Relaxed structures: Lu6O3N2

Biaxial strain was applied to Lu6O3N2 in the (100) plane. Positive strain is tensile. Indices refer to the conventional cell of the ordered crystal (C2/m). The atoms and the rest of the lattice relaxed, so that the only stress is the imposed one.

Lu6O3N2 (C2/m), -1.5% biaxial strain in the (100) plane, relaxed in r2SCAN:
{"group": "C2/m", "cell": {"a": 5.815, "b": 9.832, "c": 5.679, "beta": 108.99}, "sites": [["Lu", "4i", 0.2466, 0.5, 0.2396], ["Lu", "8j", 0.2471, 0.1714, 0.2442], ["N", "4g", 0, 0.3319, 0], ["O", "2a", 0, 0, 0], ["O", "4h", 0, 0.1663, 0.5]]}

Lu6O3N2 (C2/m), -1.5% biaxial strain in the (100) plane, relaxed in PBEsol:
{"group": "C2/m", "cell": {"a": 5.772, "b": 9.765, "c": 5.649, "beta": 109.01}, "sites": [["Lu", "4i", 0.2477, 0.5, 0.2393], ["Lu", "8j", 0.2468, 0.1715, 0.244], ["N", "4g", 0, 0.332, 0], ["O", "2a", 0, 0, 0], ["O", "4h", 0, 0.1666, 0.5]]}

Lu6O3N2 (C2/m), -0.75% biaxial strain in the (100) plane, relaxed in r2SCAN:
{"group": "C2/m", "cell": {"a": 5.794, "b": 9.907, "c": 5.723, "beta": 109.21}, "sites": [["Lu", "4i", 0.2472, 0.5, 0.2394], ["Lu", "8j", 0.2471, 0.1716, 0.2437], ["N", "4g", 0, 0.332, 0], ["O", "2a", 0, 0, 0], ["O", "4h", 0, 0.1666, 0.5]]}

Lu6O3N2 (C2/m), -0.75% biaxial strain in the (100) plane, relaxed in PBEsol:
{"group": "C2/m", "cell": {"a": 5.752, "b": 9.84, "c": 5.692, "beta": 109.25}, "sites": [["Lu", "4i", 0.2484, 0.5, 0.2391], ["Lu", "8j", 0.2468, 0.1717, 0.2435], ["N", "4g", 0, 0.3322, 0], ["O", "2a", 0, 0, 0], ["O", "4h", 0, 0.1669, 0.5]]}

Lu6O3N2 (C2/m), +0.75% biaxial strain in the (100) plane, relaxed in r2SCAN:
{"group": "C2/m", "cell": {"a": 5.755, "b": 10.057, "c": 5.809, "beta": 109.65}, "sites": [["Lu", "4i", 0.2486, 0.5, 0.2389], ["Lu", "8j", 0.2471, 0.172, 0.2427], ["N", "4g", 0, 0.3323, 0], ["O", "2a", 0, 0, 0], ["O", "4h", 0, 0.1672, 0.5]]}

Lu6O3N2 (C2/m), +0.75% biaxial strain in the (100) plane, relaxed in PBEsol:
{"group": "C2/m", "cell": {"a": 5.711, "b": 9.988, "c": 5.778, "beta": 109.69}, "sites": [["Lu", "4i", 0.2496, 0.5, 0.2386], ["Lu", "8j", 0.2469, 0.1722, 0.2425], ["N", "4g", 0, 0.3325, 0], ["O", "2a", 0, 0, 0], ["O", "4h", 0, 0.1674, 0.5]]}

Lu6O3N2 (C2/m), +1.5% biaxial strain in the (100) plane, relaxed in r2SCAN:
{"group": "C2/m", "cell": {"a": 5.737, "b": 10.132, "c": 5.852, "beta": 109.87}, "sites": [["Lu", "4i", 0.2493, 0.5, 0.2386], ["Lu", "8j", 0.2472, 0.1723, 0.2421], ["N", "4g", 0, 0.3324, 0], ["O", "2a", 0, 0, 0], ["O", "4h", 0, 0.1676, 0.5]]}

Lu6O3N2 (C2/m), +1.5% biaxial strain in the (100) plane, relaxed in PBEsol:
{"group": "C2/m", "cell": {"a": 5.692, "b": 10.063, "c": 5.821, "beta": 109.91}, "sites": [["Lu", "4i", 0.2497, 0, 0.7618], ["Lu", "8j", 0.247, 0.1725, 0.2419], ["N", "4g", 0, 0.3326, 0], ["O", "2a", 0, 0, 0], ["O", "4h", 0, 0.1676, 0.5]]}

Lu6O3N2 (C2/m), +1.5% biaxial strain in the (100) plane, other dimensions held, relaxed in r2SCAN:
{"group": "C2/m", "cell": {"a": 5.784, "b": 10.132, "c": 5.852, "beta": 109.7}, "sites": [["Lu", "4i", 0.2487, 0.5, 0.2381], ["Lu", "8j", 0.247, 0.1724, 0.2422], ["N", "4g", 0, 0.3322, 0], ["O", "2a", 0, 0, 0], ["O", "4h", 0, 0.1674, 0.5]]}

Lu6O3N2 (C2/m), +1.5% biaxial strain in the (100) plane, other dimensions held, relaxed in PBEsol:
{"group": "C2/m", "cell": {"a": 5.741, "b": 10.063, "c": 5.821, "beta": 109.74}, "sites": [["Lu", "4i", 0.2498, 0.5, 0.2376], ["Lu", "8j", 0.2467, 0.1727, 0.2419], ["N", "4g", 0, 0.3325, 0], ["O", "2a", 0, 0, 0], ["O", "4h", 0, 0.1675, 0.5]]}
